Relaxed structures from a DFT study of interstitial Si at the Si core of the basal 90° Shockley partial in SiC (P63mc)

They can include metastable forms and reference structures, such as a clean host or a free molecule. Learned potentials proposed many of the starting structures, and made any amorphous part.

The defect in the dipole's cell (C448Si449), relaxed in r2SCAN:
897
Lattice="19.5527 -20.1928 -1.5565 17.7566 20.1928 1.5522 0 0 12.3107" pbc="T T T"
Si 8.971 -2.386 -0.185
C 8.886 -5.503 -0.065
Si 26.572 -4.716 -0.066
C 26.469 -2.849 -0.109
C 17.602 -17.957 0.006
Si 19.388 -17.339 0.004
C 19.467 -15.446 -0.003
Si 15.962 -14.774 -0.002
Si 21.253 -14.826 -0.007
C 15.981 -12.888 -0.007
C 21.287 -12.925 -0.013
Si 14.216 -12.259 -0.01
Si 19.517 -12.287 -0.01
Si 24.854 -12.32 -0.023
C 14.207 -10.389 -0.013
C 19.519 -10.397 -0.012
C 24.861 -10.411 -0.02
Si 12.429 -9.782 -0.019
Si 17.742 -9.763 -0.012
Si 23.076 -9.773 -0.015
Si 28.431 -9.773 -0.025
C 12.408 -7.91 -0.023
C 17.714 -7.872 -0.012
C 23.057 -7.87 -0.015
C 28.436 -7.847 -0.027
Si 8.879 -7.351 -0.04
Si 14.168 -7.278 -0.014
Si 19.482 -7.245 -0.011
Si 24.836 -7.238 -0.018
Si 30.229 -7.215 -0.028
C 14.125 -5.402 -0.01
C 19.424 -5.356 -0.009
C 24.789 -5.346 -0.021
C 30.252 -5.303 -0.033
Si 10.64 -4.885 -0.02
Si 5.405 -4.813 -0.022
Si 15.869 -4.747 -0.006
Si 21.188 -4.718 -0.011
Si 32.072 -4.688 -0.01
C 10.65 -3.055 -0.009
C 5.49 -2.928 -0.017
C 15.768 -2.856 0.003
C 21.068 -2.823 -0.008
C 32.149 -2.785 0.001
Si 13.984 -2.253 0.004
Si 3.79 -2.24 0.015
Si 19.253 -2.203 -0.001
Si 24.633 -2.172 -0.019
Si 30.356 -2.101 0.016
C 13.782 -0.366 0.03
C 19.034 -0.318 0.012
C 24.329 -0.276 -0.006
C 36.015 -0.3 0.02
Si 0.506 0.322 0.027
C 4.061 -0.348 0.079
C 30.775 -0.217 0.118
Si 5.936 0.241 0.127
Si 11.989 0.229 0.072
Si 32.563 0.372 0.059
Si 27.203 -0.241 1.248
Si 9.405 0.203 1.203
C 8.07 -3.028 1.363
C 8.97 2.093 1.414
C 20.248 -17.979 1.546
Si 16.763 -17.303 1.545
C 22.128 -15.468 1.534
C 16.827 -15.415 1.538
Si 23.926 -14.856 1.523
Si 18.601 -14.8 1.535
C 13.333 -12.862 1.529
C 18.631 -12.906 1.53
C 23.956 -12.946 1.52
Si 16.866 -12.271 1.53
Si 22.181 -12.303 1.526
C 11.549 -10.4 1.52
C 16.861 -10.39 1.528
C 22.186 -10.406 1.526
C 27.537 -10.42 1.514
Si 9.771 -9.801 1.513
Si 15.085 -9.767 1.526
Si 20.405 -9.767 1.528
Si 25.756 -9.771 1.519
C 9.761 -7.938 1.505
C 15.059 -7.887 1.524
C 20.381 -7.868 1.528
C 25.749 -7.856 1.52
Si 11.526 -7.321 1.522
Si 16.82 -7.254 1.528
Si 22.156 -7.241 1.526
Si 27.536 -7.209 1.514
C 6.253 -5.456 1.514
C 11.504 -5.461 1.528
C 16.765 -5.37 1.532
C 22.103 -5.345 1.527
C 27.524 -5.292 1.505
Si 8.026 -4.876 1.455
Si 13.237 -4.784 1.529
Si 18.519 -4.728 1.532
Si 23.878 -4.706 1.523
Si 29.366 -4.672 1.512
C 2.888 -2.873 1.545
C 13.163 -2.894 1.542
C 18.404 -2.835 1.539
C 23.763 -2.804 1.523
C 29.374 -2.784 1.501
Si 6.371 -2.359 1.528
Si 27.461 -2.382 1.456
Si 11.392 -2.31 1.526
Si 16.604 -2.217 1.545
Si 21.929 -2.189 1.531
C 21.694 -0.303 1.536
Si 19.891 0.323 1.541
Si 25.072 0.464 1.548
C 19.729 2.217 1.539
C 24.955 2.327 1.529
Si 5.188 2.793 1.548
Si 10.754 2.756 1.515
Si 16.153 2.822 1.546
Si 21.474 2.858 1.535
Si 26.704 2.934 1.505
C 5.254 4.693 1.537
C 10.69 4.658 1.529
C 16.068 4.712 1.54
C 21.4 4.744 1.534
C 26.684 4.813 1.524
Si 7.06 5.302 1.507
Si 12.471 5.315 1.537
Si 17.838 5.355 1.539
Si 23.151 5.397 1.529
Si 28.434 5.47 1.539
C 7.079 7.222 1.523
C 12.445 7.225 1.537
C 17.797 7.25 1.538
C 23.12 7.277 1.531
C 28.427 7.333 1.538
Si 10.655 7.85 1.533
Si 16.012 7.871 1.539
Si 21.342 7.885 1.534
Si 26.652 7.921 1.529
C 10.657 9.767 1.535
C 16.005 9.766 1.54
C 21.328 9.763 1.536
C 26.643 9.78 1.527
Si 14.226 10.405 1.54
Si 19.556 10.395 1.539
Si 24.866 10.384 1.531
C 14.246 12.313 1.544
C 19.569 12.286 1.543
C 24.863 12.251 1.53
Si 16.035 12.933 1.545
Si 21.344 12.898 1.539
C 21.387 14.779 1.543
Si 33.1 -2.165 1.563
C 11.153 -0.421 1.593
C 1.354 -0.318 1.564
C 16.386 -0.331 1.565
C 33.406 -0.27 1.583
Si 3.159 0.3 1.575
Si 14.566 0.285 1.587
Si 35.192 0.341 1.567
C 3.362 2.192 1.558
C 14.382 2.178 1.551
C 30.13 2.376 1.559
Si 31.904 2.94 1.562
C 31.948 4.817 1.552
C 16.089 14.827 1.552
Si 17.886 15.451 1.552
C 18 17.347 1.564
Si 16.248 17.996 1.568
Si 30.093 0.506 1.704
C 6.746 -0.524 1.762
C 28.634 -0.285 2.355
C 8.277 -0.528 2.473
Si 8.806 -2.357 2.906
Si 8.879 -7.337 3.04
C 8.874 -5.478 3.018
Si 10.614 -4.829 3.048
C 26.503 -2.79 3.049
Si 7.945 2.716 2.973
C 7.958 4.638 3.025
C 17.602 -17.956 3.087
Si 19.387 -17.337 3.084
C 19.465 -15.445 3.076
Si 15.967 -14.767 3.076
Si 21.251 -14.824 3.072
C 15.984 -12.885 3.07
C 21.286 -12.924 3.067
Si 14.216 -12.262 3.069
Si 19.516 -12.287 3.07
Si 24.856 -12.321 3.056
C 14.208 -10.393 3.066
C 19.519 -10.396 3.068
C 24.863 -10.411 3.06
Si 12.432 -9.787 3.06
Si 17.741 -9.763 3.068
Si 23.079 -9.77 3.063
Si 28.431 -9.769 3.054
C 12.415 -7.92 3.056
C 17.714 -7.872 3.068
C 23.062 -7.864 3.064
C 28.436 -7.843 3.056
Si 14.169 -7.279 3.062
Si 19.483 -7.245 3.068
Si 24.842 -7.227 3.061
Si 30.227 -7.204 3.065
C 14.127 -5.403 3.064
C 19.426 -5.355 3.07
C 24.801 -5.327 3.063
C 30.246 -5.287 3.071
Si 5.406 -4.819 3.064
Si 15.868 -4.745 3.071
Si 21.191 -4.716 3.069
Si 26.587 -4.688 3.064
Si 32.063 -4.662 3.069
C 5.495 -2.941 3.074
C 10.572 -2.935 3.056
C 15.763 -2.853 3.079
C 21.075 -2.82 3.075
C 32.121 -2.762 3.082
Si 3.784 -2.249 3.085
Si 13.974 -2.247 3.086
Si 19.259 -2.203 3.077
Si 24.641 -2.151 3.053
Si 30.267 -1.983 3.056
C 3.975 -0.352 3.119
C 13.694 -0.365 3.141
C 19.056 -0.317 3.083
C 24.311 -0.263 3.084
C 36.035 -0.3 3.107
Si 0.524 0.321 3.112
Si 17.248 0.31 3.09
Si 22.518 0.344 3.079
C 6.073 2.128 3.071
C 11.663 2.119 3.086
C 17.072 2.204 3.082
C 22.362 2.239 3.075
C 32.752 2.291 3.102
C 27.548 2.443 3.116
Si 2.499 2.829 3.101
Si 13.453 2.783 3.089
Si 18.827 2.84 3.077
Si 24.087 2.917 3.074
Si 29.314 3.036 3.096
C 13.378 4.681 3.078
C 18.743 4.728 3.075
C 24.04 4.79 3.072
C 29.314 4.881 3.085
Si 9.761 5.276 3.063
Si 15.157 5.336 3.079
Si 20.502 5.37 3.072
Si 25.791 5.441 3.059
Si 31.088 5.461 3.088
C 9.76 7.204 3.071
C 15.122 7.239 3.078
C 20.463 7.259 3.073
C 25.773 7.309 3.065
Si 7.979 7.855 3.065
Si 13.333 7.861 3.078
Si 18.682 7.878 3.075
Si 23.995 7.902 3.068
Si 29.314 7.933 3.077
C 13.33 9.767 3.079
C 18.67 9.764 3.077
C 23.982 9.769 3.07
Si 11.551 10.418 3.075
Si 16.896 10.4 3.079
Si 22.209 10.389 3.074
C 11.563 12.342 3.077
C 16.915 12.298 3.082
C 22.214 12.269 3.077
Si 18.696 12.918 3.082
Si 23.987 12.869 3.069
Si 13.359 12.958 3.082
C 18.75 14.807 3.088
C 13.401 14.859 3.088
Si 20.535 15.426 3.085
Si 15.212 15.472 3.092
C 15.32 17.37 3.104
Si 18.911 17.979 3.103
C 30.919 -0.16 3.225
Si 5.768 0.238 3.151
Si 11.818 0.22 3.188
Si 32.646 0.397 3.152
Si 27.817 0.68 3.502
Si 8.34 0.212 4.295
C 8.056 -3.007 4.496
C 8.799 2.079 4.504
C 20.244 -17.978 4.623
C 22.127 -15.467 4.609
C 16.817 -15.426 4.616
Si 23.925 -14.854 4.599
Si 18.595 -14.806 4.615
C 13.329 -12.871 4.608
C 18.627 -12.91 4.609
C 23.955 -12.945 4.596
Si 16.862 -12.275 4.611
Si 22.181 -12.301 4.604
C 11.549 -10.401 4.599
C 16.86 -10.393 4.608
C 22.188 -10.402 4.604
C 27.538 -10.419 4.592
Si 9.771 -9.802 4.589
Si 15.084 -9.768 4.605
Si 20.407 -9.764 4.606
Si 25.758 -9.766 4.598
C 9.762 -7.94 4.578
C 15.058 -7.886 4.603
C 20.385 -7.865 4.607
C 25.755 -7.845 4.599
Si 11.525 -7.318 4.586
Si 16.819 -7.254 4.606
Si 22.161 -7.233 4.604
Si 27.544 -7.199 4.598
C 6.254 -5.462 4.596
C 11.503 -5.455 4.581
C 16.764 -5.37 4.609
C 22.112 -5.336 4.607
C 27.533 -5.275 4.601
Si 8.017 -4.867 4.554
Si 13.243 -4.795 4.603
Si 18.518 -4.728 4.609
Si 23.888 -4.686 4.606
Si 29.333 -4.598 4.597
C 2.891 -2.867 4.626
C 13.177 -2.916 4.614
C 18.402 -2.836 4.613
C 23.788 -2.779 4.615
C 29.315 -2.607 4.617
Si 11.411 -2.363 4.627
Si 6.375 -2.3 4.611
Si 16.604 -2.217 4.617
Si 21.939 -2.183 4.615
Si 33.116 -2.163 4.609
Si 27.376 -2.084 4.568
C 16.399 -0.331 4.624
C 21.699 -0.298 4.625
Si 14.591 0.287 4.64
Si 19.891 0.325 4.624
Si 25.085 0.405 4.641
C 3.377 2.186 4.643
C 14.398 2.18 4.622
C 19.722 2.218 4.617
C 24.962 2.302 4.616
C 30.171 2.434 4.64
Si 10.684 2.683 4.599
Si 5.209 2.779 4.633
Si 16.161 2.825 4.619
Si 21.465 2.861 4.611
Si 26.659 3.035 4.62
Si 31.928 2.962 4.635
C 10.657 4.618 4.609
C 5.261 4.683 4.617
C 16.073 4.714 4.616
C 21.396 4.748 4.61
C 31.957 4.832 4.629
C 26.661 4.875 4.618
Si 7.068 5.289 4.587
Si 12.454 5.295 4.614
Si 17.84 5.356 4.614
Si 23.143 5.414 4.603
Si 28.432 5.478 4.623
C 7.082 7.215 4.601
C 12.437 7.215 4.614
C 17.799 7.251 4.614
C 23.116 7.289 4.606
C 28.428 7.337 4.618
Si 10.653 7.852 4.61
Si 16.013 7.872 4.616
Si 21.339 7.889 4.611
Si 26.65 7.923 4.606
C 10.657 9.769 4.612
C 16.005 9.766 4.617
C 21.325 9.766 4.613
C 26.641 9.781 4.603
Si 14.227 10.407 4.616
Si 19.554 10.396 4.616
Si 24.865 10.388 4.608
C 14.247 12.314 4.618
C 19.568 12.286 4.62
C 24.863 12.257 4.607
Si 16.036 12.933 4.621
Si 21.342 12.898 4.617
C 16.091 14.826 4.626
C 21.385 14.778 4.621
Si 17.888 15.451 4.628
C 18.005 17.348 4.64
Si 16.255 17.997 4.643
C 6.595 -0.405 4.692
C 1.369 -0.318 4.662
C 33.44 -0.274 4.678
C 26.802 -0.247 4.681
Si 3.187 0.296 4.679
Si 35.208 0.341 4.655
Si 30.05 0.58 4.703
C 11.022 -0.534 4.837
C 9.481 -0.555 5.515
Si 8.971 -2.386 5.971
Si 27.8 0.571 5.966
Si 21.251 -14.827 6.149
C 15.973 -12.899 6.148
C 21.286 -12.925 6.144
Si 14.209 -12.267 6.147
Si 19.516 -12.288 6.146
Si 24.854 -12.318 6.134
C 14.204 -10.395 6.143
C 19.519 -10.397 6.145
C 24.863 -10.408 6.137
Si 12.429 -9.782 6.138
Si 17.742 -9.763 6.145
Si 23.082 -9.764 6.141
Si 28.433 -9.771 6.131
C 12.408 -7.91 6.133
C 17.715 -7.872 6.145
C 23.069 -7.854 6.142
C 28.442 -7.847 6.131
Si 8.879 -7.351 6.116
Si 14.167 -7.278 6.142
Si 19.483 -7.244 6.145
Si 24.853 -7.212 6.138
Si 30.231 -7.207 6.128
C 8.886 -5.503 6.09
C 14.124 -5.402 6.146
C 19.425 -5.355 6.147
C 24.821 -5.302 6.142
C 30.257 -5.287 6.124
Si 10.64 -4.885 6.135
Si 5.405 -4.813 6.134
Si 15.868 -4.746 6.148
Si 21.188 -4.714 6.145
Si 32.081 -4.687 6.14
Si 26.612 -4.638 6.143
C 10.65 -3.055 6.147
C 5.49 -2.928 6.139
C 21.065 -2.82 6.146
C 32.173 -2.786 6.147
Si 30.399 -2.103 6.144
C 11.69 2.121 6.142
C 27.536 2.397 6.134
Si 7.957 2.72 6.092
Si 24.057 2.942 6.137
C 7.962 4.641 6.125
C 24.027 4.811 6.138
Si 9.762 5.28 6.143
Si 20.5 5.372 6.15
Si 25.774 5.472 6.146
C 9.761 7.207 6.148
C 25.766 7.33 6.148
Si 7.979 7.856 6.142
Si 23.989 7.91 6.147
C 23.979 9.775 6.148
Si 23.987 12.867 6.149
C 17.592 -17.962 6.164
Si 19.383 -17.342 6.161
C 19.463 -15.449 6.153
Si 15.948 -14.788 6.153
C 15.767 -2.856 6.157
C 26.556 -2.706 6.155
Si 13.983 -2.252 6.159
Si 3.79 -2.24 6.171
Si 19.251 -2.201 6.152
Si 24.659 -2.127 6.169
C 13.782 -0.365 6.183
C 4.061 -0.348 6.236
C 19.034 -0.316 6.157
C 36.027 -0.301 6.196
C 24.334 -0.242 6.205
C 30.795 -0.222 6.219
Si 11.989 0.229 6.227
Si 0.512 0.322 6.193
Si 17.23 0.311 6.167
Si 22.52 0.353 6.174
Si 32.578 0.373 6.189
C 6.105 2.137 6.188
C 17.065 2.204 6.161
C 22.346 2.246 6.15
C 32.728 2.268 6.177
Si 2.495 2.831 6.177
Si 13.466 2.795 6.152
Si 18.822 2.841 6.156
Si 34.506 2.877 6.176
Si 29.298 3.017 6.17
C 13.383 4.688 6.153
C 18.741 4.729 6.153
C 29.305 4.866 6.167
Si 15.161 5.339 6.154
Si 31.08 5.45 6.165
C 15.124 7.24 6.154
C 20.463 7.261 6.151
Si 13.334 7.86 6.152
Si 18.682 7.878 6.154
Si 29.313 7.933 6.158
C 13.332 9.766 6.153
C 18.67 9.765 6.155
Si 11.553 10.414 6.152
Si 16.896 10.401 6.157
Si 22.207 10.392 6.152
C 11.57 12.332 6.153
C 16.915 12.299 6.16
C 22.213 12.271 6.155
Si 18.696 12.919 6.16
Si 13.363 12.957 6.155
C 18.75 14.809 6.166
C 13.407 14.858 6.158
Si 20.536 15.429 6.164
Si 15.217 15.471 6.165
C 15.33 17.367 6.175
Si 18.913 17.979 6.184
Si 5.936 0.241 6.283
Si 9.405 0.203 7.358
C 8.07 -3.028 7.518
Si 8.026 -4.876 7.611
Si 27.652 -2.122 7.625
C 28.208 -0.257 7.554
C 8.971 2.093 7.57
C 20.243 -17.981 7.702
C 22.126 -15.47 7.689
C 16.813 -15.429 7.691
Si 23.925 -14.856 7.679
Si 18.592 -14.808 7.689
C 13.324 -12.882 7.684
C 18.626 -12.912 7.685
C 23.955 -12.946 7.675
Si 16.861 -12.277 7.684
Si 22.181 -12.301 7.681
C 11.549 -10.402 7.677
C 16.859 -10.394 7.682
C 22.188 -10.401 7.68
C 27.538 -10.42 7.668
Si 9.771 -9.802 7.671
Si 15.085 -9.77 7.681
Si 20.407 -9.765 7.682
Si 25.759 -9.766 7.674
C 9.762 -7.939 7.662
C 15.059 -7.888 7.679
C 20.385 -7.866 7.683
C 25.758 -7.844 7.675
Si 11.526 -7.321 7.678
Si 16.819 -7.254 7.683
Si 22.16 -7.234 7.681
Si 27.547 -7.203 7.669
C 6.253 -5.456 7.67
C 11.504 -5.461 7.683
C 16.764 -5.37 7.686
C 22.107 -5.339 7.682
C 27.553 -5.284 7.663
Si 13.237 -4.784 7.684
Si 18.517 -4.727 7.686
Si 23.88 -4.688 7.676
Si 29.381 -4.662 7.678
C 2.888 -2.873 7.701
C 13.163 -2.894 7.697
C 18.4 -2.834 7.691
C 23.754 -2.793 7.673
C 29.452 -2.762 7.687
Si 6.371 -2.359 7.684
Si 11.393 -2.31 7.681
Si 16.601 -2.216 7.698
Si 21.918 -2.181 7.684
Si 33.111 -2.17 7.704
C 11.154 -0.421 7.748
C 1.357 -0.319 7.727
C 16.385 -0.33 7.717
C 21.659 -0.298 7.689
C 33.361 -0.275 7.746
Si 3.16 0.3 7.734
Si 14.566 0.286 7.74
Si 19.873 0.326 7.693
Si 35.172 0.339 7.73
Si 29.96 0.407 7.743
C 3.362 2.191 7.715
C 14.382 2.178 7.705
C 19.718 2.219 7.694
C 30.098 2.299 7.7
C 24.901 2.399 7.679
Si 5.189 2.793 7.704
Si 10.754 2.756 7.67
Si 16.153 2.822 7.7
Si 21.461 2.865 7.692
Si 31.876 2.904 7.709
Si 26.651 3.018 7.662
C 5.254 4.692 7.693
C 10.691 4.658 7.684
C 16.068 4.713 7.695
C 21.393 4.749 7.69
C 31.929 4.789 7.704
C 26.662 4.867 7.675
Si 7.06 5.303 7.663
Si 12.471 5.315 7.692
Si 17.838 5.355 7.693
Si 23.141 5.409 7.687
Si 28.427 5.472 7.7
C 7.079 7.223 7.678
C 12.445 7.225 7.692
C 17.798 7.251 7.693
C 23.115 7.287 7.687
C 28.426 7.334 7.696
Si 10.656 7.851 7.689
Si 16.012 7.871 7.694
Si 21.338 7.889 7.69
Si 26.649 7.929 7.687
C 10.658 9.768 7.69
C 16.005 9.766 7.695
C 21.325 9.766 7.691
C 26.643 9.786 7.683
Si 14.227 10.406 7.694
Si 19.554 10.397 7.694
Si 24.864 10.387 7.687
C 14.246 12.314 7.696
C 19.568 12.287 7.698
C 24.862 12.253 7.686
Si 16.035 12.933 7.7
Si 21.343 12.899 7.695
C 16.09 14.827 7.705
C 21.386 14.78 7.699
Si 17.887 15.45 7.707
C 18.002 17.346 7.719
Si 16.252 17.996 7.72
Si 25.039 0.538 7.771
C 6.747 -0.525 7.917
C 8.277 -0.528 8.629
Si 27.128 0.54 8.798
C 26.547 -2.713 9.115
Si 8.806 -2.358 9.061
Si 7.946 2.716 9.128
C 17.585 -17.96 9.238
Si 19.377 -17.341 9.236
C 19.46 -15.448 9.229
Si 15.96 -14.774 9.23
Si 21.248 -14.826 9.225
C 15.982 -12.89 9.225
C 21.284 -12.925 9.219
Si 14.213 -12.268 9.222
Si 19.514 -12.289 9.223
Si 24.856 -12.321 9.21
C 14.207 -10.397 9.218
C 19.518 -10.398 9.221
C 24.864 -10.411 9.212
Si 12.432 -9.788 9.215
Si 17.741 -9.764 9.221
Si 23.081 -9.766 9.218
Si 28.433 -9.774 9.207
C 12.415 -7.921 9.212
C 17.714 -7.873 9.221
C 23.068 -7.856 9.218
C 28.442 -7.852 9.206
Si 8.879 -7.338 9.196
Si 14.169 -7.279 9.216
Si 19.482 -7.245 9.221
Si 24.851 -7.215 9.214
Si 30.231 -7.212 9.221
C 8.875 -5.478 9.173
C 14.127 -5.403 9.219
C 19.423 -5.355 9.223
C 24.817 -5.305 9.21
C 30.254 -5.293 9.231
Si 5.406 -4.819 9.22
Si 10.614 -4.829 9.203
Si 15.867 -4.745 9.226
Si 21.186 -4.715 9.221
Si 32.076 -4.689 9.23
Si 26.608 -4.645 9.176
C 5.495 -2.942 9.23
C 10.572 -2.935 9.212
C 15.764 -2.852 9.235
C 21.063 -2.82 9.224
C 32.158 -2.783 9.247
Si 3.784 -2.25 9.241
Si 13.974 -2.246 9.241
Si 19.251 -2.201 9.23
Si 24.622 -2.131 9.19
C 19.041 -0.315 9.238
C 24.207 -0.265 9.234
Si 17.241 0.311 9.245
Si 22.463 0.345 9.236
C 6.074 2.127 9.227
C 11.663 2.119 9.241
C 17.068 2.204 9.238
C 22.339 2.244 9.234
C 27.511 2.352 9.17
Si 13.453 2.783 9.245
Si 18.823 2.842 9.235
Si 24.057 2.937 9.234
Si 34.495 2.873 9.249
Si 29.273 2.954 9.231
C 7.958 4.638 9.181
C 13.379 4.681 9.234
C 18.741 4.729 9.232
C 24.025 4.806 9.233
C 29.296 4.826 9.233
Si 9.762 5.276 9.218
Si 15.158 5.336 9.235
Si 20.5 5.372 9.231
Si 31.069 5.433 9.242
Si 25.776 5.46 9.218
C 9.76 7.204 9.226
C 15.123 7.239 9.233
C 20.463 7.261 9.23
C 25.766 7.322 9.222
Si 7.979 7.855 9.22
Si 13.334 7.861 9.233
Si 18.682 7.878 9.232
Si 23.99 7.907 9.227
Si 29.312 7.93 9.233
C 13.332 9.768 9.233
C 18.67 9.765 9.233
C 23.98 9.772 9.227
Si 11.552 10.417 9.23
Si 16.896 10.401 9.234
Si 22.207 10.391 9.23
C 11.566 12.342 9.231
C 16.915 12.299 9.238
C 22.213 12.271 9.233
Si 18.695 12.919 9.238
Si 23.986 12.869 9.225
Si 13.362 12.955 9.236
C 18.749 14.808 9.244
C 13.405 14.857 9.242
Si 20.535 15.426 9.241
Si 15.217 15.471 9.246
Si 30.37 -2.111 9.257
C 3.978 -0.353 9.275
C 13.695 -0.365 9.297
C 36.017 -0.301 9.265
C 30.676 -0.217 9.327
Si 5.769 0.238 9.307
Si 11.818 0.22 9.343
Si 0.516 0.32 9.269
Si 32.517 0.376 9.282
C 32.714 2.264 9.252
Si 2.497 2.828 9.257
C 15.324 17.37 9.258
Si 18.91 17.978 9.259
C 26.825 -0.254 10.448
Si 8.341 0.212 10.45
C 23.955 -12.946 10.75
C 27.537 -10.421 10.745
Si 9.772 -9.804 10.744
C 9.763 -7.942 10.734
Si 11.525 -7.318 10.741
Si 27.543 -7.21 10.738
C 11.503 -5.455 10.736
C 27.531 -5.294 10.722
Si 8.017 -4.867 10.71
C 8.056 -3.007 10.651
C 23.767 -2.793 10.744
Si 27.345 -2.095 10.693
Si 25.078 0.377 10.735
C 8.799 2.079 10.659
C 24.962 2.283 10.75
Si 26.667 3.001 10.714
C 26.661 4.853 10.742
Si 7.067 5.289 10.742
C 20.241 -17.978 10.774
C 22.126 -15.467 10.763
C 16.818 -15.424 10.771
Si 23.924 -14.855 10.753
Si 18.596 -14.806 10.769
C 13.333 -12.866 10.763
C 18.628 -12.91 10.763
Si 16.864 -12.273 10.763
Si 22.18 -12.302 10.756
C 11.549 -10.404 10.753
C 16.86 -10.392 10.761
C 22.187 -10.404 10.755
Si 15.085 -9.768 10.758
Si 20.406 -9.766 10.759
Si 25.757 -9.77 10.75
C 15.058 -7.886 10.757
C 20.382 -7.867 10.759
C 25.753 -7.851 10.751
Si 16.819 -7.254 10.76
Si 22.158 -7.237 10.758
C 6.254 -5.463 10.751
C 16.764 -5.37 10.764
C 22.105 -5.341 10.757
Si 13.243 -4.795 10.758
Si 18.517 -4.728 10.764
Si 23.88 -4.696 10.75
Si 29.325 -4.618 10.758
C 2.89 -2.867 10.782
C 13.178 -2.916 10.769
C 18.402 -2.835 10.77
C 29.312 -2.629 10.765
Si 11.412 -2.363 10.782
Si 6.375 -2.3 10.766
Si 16.604 -2.217 10.774
Si 21.923 -2.185 10.76
Si 33.112 -2.17 10.788
C 6.597 -0.405 10.847
C 1.368 -0.319 10.814
C 16.399 -0.331 10.783
C 21.659 -0.303 10.782
C 33.358 -0.275 10.809
Si 3.186 0.295 10.833
Si 14.591 0.287 10.797
Si 19.872 0.324 10.783
Si 35.164 0.34 10.797
C 3.376 2.185 10.798
C 14.397 2.18 10.779
C 19.718 2.218 10.776
C 30.164 2.401 10.783
Si 10.685 2.683 10.754
Si 5.208 2.778 10.787
Si 16.16 2.825 10.777
Si 21.462 2.862 10.773
Si 31.912 2.949 10.789
C 10.658 4.617 10.764
C 5.261 4.682 10.772
C 16.072 4.714 10.773
C 21.395 4.748 10.771
C 31.951 4.82 10.783
Si 12.454 5.295 10.769
Si 17.84 5.356 10.771
Si 23.143 5.411 10.77
Si 28.431 5.459 10.769
C 7.082 7.215 10.755
C 12.438 7.214 10.769
C 17.799 7.251 10.771
C 23.116 7.286 10.768
C 28.428 7.325 10.768
Si 10.654 7.85 10.765
Si 16.013 7.871 10.771
Si 21.339 7.888 10.769
Si 26.651 7.917 10.764
C 10.659 9.765 10.767
C 16.006 9.766 10.773
C 21.326 9.765 10.769
C 26.642 9.777 10.761
Si 14.228 10.406 10.772
Si 19.554 10.396 10.772
Si 24.866 10.386 10.764
C 14.248 12.313 10.775
C 19.568 12.286 10.776
C 24.864 12.255 10.763
Si 16.036 12.933 10.778
Si 21.343 12.897 10.773
C 16.091 14.828 10.784
C 21.385 14.778 10.777
Si 17.888 15.451 10.785
C 18.002 17.349 10.797
Si 16.251 17.996 10.801
Si 30.003 0.55 10.915
C 11.023 -0.534 10.993
C 9.482 -0.555 11.67
Si 27.854 0.638 11.658
C 27.568 2.422 12.217
Si 7.957 2.72 12.247
Si 17.23 0.31 12.328
Si 22.519 0.34 12.303
C 6.105 2.137 12.342
C 11.69 2.12 12.297
C 17.066 2.203 12.319
C 22.362 2.236 12.305
C 32.725 2.27 12.335
Si 2.494 2.831 12.329
Si 13.465 2.794 12.308
Si 18.823 2.84 12.315
Si 24.088 2.908 12.292
Si 34.503 2.877 12.333
Si 29.313 3.026 12.311
C 7.962 4.641 12.28
C 13.383 4.687 12.309
C 18.741 4.728 12.311
C 24.04 4.784 12.298
C 29.317 4.874 12.317
Si 9.762 5.279 12.298
Si 15.16 5.339 12.31
Si 20.501 5.371 12.309
Si 25.792 5.433 12.299
Si 31.087 5.456 12.321
C 9.761 7.206 12.303
C 15.124 7.24 12.31
C 20.462 7.26 12.308
C 25.773 7.304 12.303
Si 7.979 7.855 12.297
Si 13.335 7.859 12.308
Si 18.682 7.878 12.31
Si 23.996 7.9 12.304
Si 29.314 7.928 12.309
C 13.333 9.764 12.309
C 18.67 9.764 12.311
C 23.983 9.767 12.304
Si 11.554 10.41 12.307
Si 16.896 10.4 12.312
Si 22.21 10.388 12.308
C 11.571 12.326 12.308
C 16.915 12.299 12.316
C 22.215 12.268 12.31
Si 18.696 12.919 12.316
Si 23.988 12.866 12.304
Si 13.363 12.951 12.315
C 18.749 14.809 12.322
C 13.409 14.852 12.32
Si 20.536 15.429 12.32
Si 15.217 15.469 12.325
C 15.324 17.369 12.337
Si 18.912 17.979 12.34
